Relaxed crystal structures

CsCr(CO3)2 (R-3), relaxed in r2SCAN+U:
{"group": "R-3", "cell": {"a": 4.803, "c": 20.673}, "sites": [["Cs", "3a", 0, 0, 0], ["Cr", "3b", 0, 0, 0.5], ["C", "6c", 0, 0, 0.2193], ["O", "18f", 0.0442, 0.4285, 0.8882]]}

CrCO3 (C2/c), relaxed in r2SCAN+U:
{"group": "C2/c", "cell": {"a": 7.922, "b": 5.011, "c": 5.89, "beta": 118.41}, "sites": [["Cr", "4c", 0.25, 0.25, 0], ["C", "4e", 0, 0.2166, 0.25], ["O", "4e", 0, 0.9558, 0.25], ["O", "8f", 0.1309, 0.3446, 0.2286]]}

CsCrO2 (R-3m), relaxed in r2SCAN+U:
{"group": "R-3m", "cell": {"a": 3.224, "c": 19.416}, "sites": [["Cs", "3a", 0, 0, 0], ["Cr", "3b", 0, 0, 0.5], ["O", "6c", 0, 0, 0.2157]]}

CrC2O4 (C2/m), relaxed in r2SCAN+U:
{"group": "C2/m", "cell": {"a": 6.666, "b": 5.49, "c": 5.3, "beta": 113.86}, "sites": [["Cr", "2a", 0, 0, 0], ["C", "4i", 0.1255, 0, 0.5632], ["O", "4i", 0.2174, 0, 0.3982], ["O", "4i", 0.2191, 0, 0.8227]]}

CrCO3 (P21/m), relaxed in r2SCAN+U:
{"group": "P2_1/m", "cell": {"a": 4.356, "b": 7.288, "c": 3.567, "beta": 108.83}, "sites": [["Cr", "2a", 0, 0, 0], ["C", "2e", 0.5616, 0.25, 0.2383], ["O", "2e", 0.2455, 0.25, 0.1044], ["O", "4f", 0.7111, 0.0966, 0.3089]]}

CrCO3 (C2/m), relaxed in r2SCAN+U:
{"group": "C2/m", "cell": {"a": 9.29, "b": 7.052, "c": 4.316, "beta": 103.22}, "sites": [["Cr", "4e", 0.25, 0.25, 0], ["C", "4i", 0.3415, 0, 0.5508], ["O", "4i", 0.2941, 0, 0.2383], ["O", "8j", 0.3646, 0.1594, 0.6897]]}
